Relaxed structures: Fd-3m Ge(111) on R-3m RbLuO2(0001)

3 cells of Ge(111) on 4 of RbLuO2(0001), with [11-2] along [1-210]; the film is strained by −2.8% and −2.8% in the plane and +1.7% along its normal. The learned potential PET-MAD placed the film on the substrate, for up to three pairs of terminations. DFT then relaxed up to 6 Å on each side of the interface, with the rest of the substrate held and the rest of the film rigid, and the same atoms of each slab alone.

The interface (Ge42H3Lu12O24Rb12), relaxed in r2SCAN+rVV10:
93
Lattice="-6.7329 0 0 3.3664 -5.8308 0 0 0 57.6" pbc="T T F"
Rb -1.775 -2.971 6.691
Rb -3.459 -0.056 6.691
O -0.054 -3.917 8.57
O -1.737 -1.001 8.57
O -3.331 -3.865 8.65
O -5.014 -0.95 8.65
Lu 1.692 -4.853 9.65
Lu 0.008 -1.937 9.65
Lu -1.699 -4.866 9.754
Lu -3.382 -1.951 9.754
O 1.657 -2.93 10.842
O -0.026 -0.015 10.842
O 0.015 -5.821 10.879
O -1.668 -2.906 10.879
Rb -3.366 -3.887 12.928
Rb 0 -3.887 12.928
Rb -5.05 -0.972 12.928
Rb -1.683 -0.972 12.928
O -1.683 -4.859 15.039
O 1.683 -4.859 15.039
O -3.366 -1.944 15.039
O 0 -1.944 15.039
Lu -1.683 -2.915 16.15
Lu 1.683 -2.915 16.15
Lu -3.366 0 16.15
Lu 0 0 16.15
O -3.366 -3.887 17.261
O 0 -3.887 17.261
O -5.05 -0.972 17.261
O -1.683 -0.972 17.261
Rb -1.683 -4.859 19.372
Rb 1.683 -4.859 19.372
Rb -3.366 -1.944 19.372
Rb 0 -1.944 19.372
O -1.707 -2.933 21.437
O -3.391 -0.016 21.437
O -3.343 -5.82 21.482
O -5.027 -2.905 21.482
Lu 0.004 -3.889 22.541
Lu -1.681 -0.974 22.539
Lu -3.381 -3.899 22.658
Lu -5.064 -0.984 22.657
O 1.637 -4.891 23.598
O -0.047 -1.973 23.596
O -1.633 -4.834 23.682
O -3.32 -1.921 23.679
Rb 0.086 -5.797 25.641
Rb -1.592 -2.87 25.635
Ge -2.463 -5.367 28.292
Ge 0.935 -3.408 28.3
Ge -2.442 -1.484 29.293
Ge 2.119 -5.22 29.467
Ge -1.236 -3.566 29.473
Ge -4.849 -1.463 29.47
Ge 2.031 -5.365 31.936
Ge -1.336 -3.418 31.938
Ge -4.702 -1.476 31.937
Ge -0.208 -5.372 32.822
Ge -3.576 -3.413 32.822
Ge -0.222 -1.476 32.823
Ge -0.212 -5.363 35.263
Ge -3.579 -3.419 35.263
Ge -0.212 -1.476 35.263
Ge -2.457 -5.363 36.135
Ge 0.91 -3.419 36.135
Ge -2.457 -1.476 36.135
Ge -2.457 -5.363 38.585
Ge 0.91 -3.419 38.585
Ge -2.457 -1.476 38.585
Ge 2.032 -5.363 39.457
Ge -1.334 -3.419 39.457
Ge -4.701 -1.476 39.457
Ge 2.032 -5.363 41.906
Ge -1.334 -3.419 41.906
Ge -4.701 -1.476 41.906
Ge -0.212 -5.363 42.778
Ge -3.579 -3.419 42.778
Ge -0.212 -1.476 42.778
Ge -0.213 -5.368 45.225
Ge -3.579 -3.424 45.225
Ge -0.213 -1.48 45.225
Ge -2.456 -5.369 46.098
Ge 0.91 -3.426 46.098
Ge -2.456 -1.482 46.098
Ge -2.457 -5.369 48.54
Ge 0.909 -3.425 48.54
Ge -2.457 -1.482 48.54
Ge 2.032 -5.369 49.375
Ge -1.335 -3.426 49.375
Ge -4.701 -1.482 49.375
H 2.034 -5.369 50.915
H -1.333 -3.425 50.915
H -4.699 -1.482 50.915

The strained slab of Fd-3m Ge(111) alone (Ge42H3), relaxed in r2SCAN+rVV10:
45
Lattice="-6.7329 0 0 3.3664 -5.8308 0 0 0 35.84" pbc="T T F"
Ge -2.452 -5.375 6.548
Ge 0.908 -3.428 6.547
Ge -2.455 -1.486 7.598
Ge 2.12 -5.221 7.79
Ge -1.25 -3.592 7.793
Ge -4.883 -1.495 7.793
Ge 2.032 -5.37 10.258
Ge -1.335 -3.43 10.257
Ge -4.703 -1.486 10.257
Ge -0.21 -5.384 11.155
Ge -3.576 -3.422 11.157
Ge -0.225 -1.487 11.155
Ge -0.22 -5.378 13.596
Ge -3.586 -3.435 13.596
Ge -0.22 -1.491 13.596
Ge -2.464 -5.378 14.468
Ge 0.902 -3.435 14.468
Ge -2.464 -1.491 14.468
Ge -2.464 -5.378 16.918
Ge 0.902 -3.435 16.918
Ge -2.464 -1.491 16.918
Ge 2.025 -5.378 17.79
Ge -1.342 -3.435 17.79
Ge -4.708 -1.491 17.79
Ge 2.024 -5.378 20.239
Ge -1.342 -3.435 20.239
Ge -4.708 -1.491 20.239
Ge -0.22 -5.378 21.111
Ge -3.586 -3.435 21.111
Ge -0.22 -1.491 21.111
Ge -0.22 -5.383 23.558
Ge -3.587 -3.44 23.558
Ge -0.22 -1.496 23.558
Ge -2.464 -5.385 24.431
Ge 0.903 -3.441 24.431
Ge -2.464 -1.498 24.431
Ge -2.465 -5.384 26.873
Ge 0.902 -3.441 26.873
Ge -2.465 -1.497 26.873
Ge 2.024 -5.385 27.708
Ge -1.342 -3.441 27.708
Ge -4.709 -1.498 27.708
H 2.026 -5.385 29.248
H -1.34 -3.441 29.248
H -4.707 -1.497 29.248
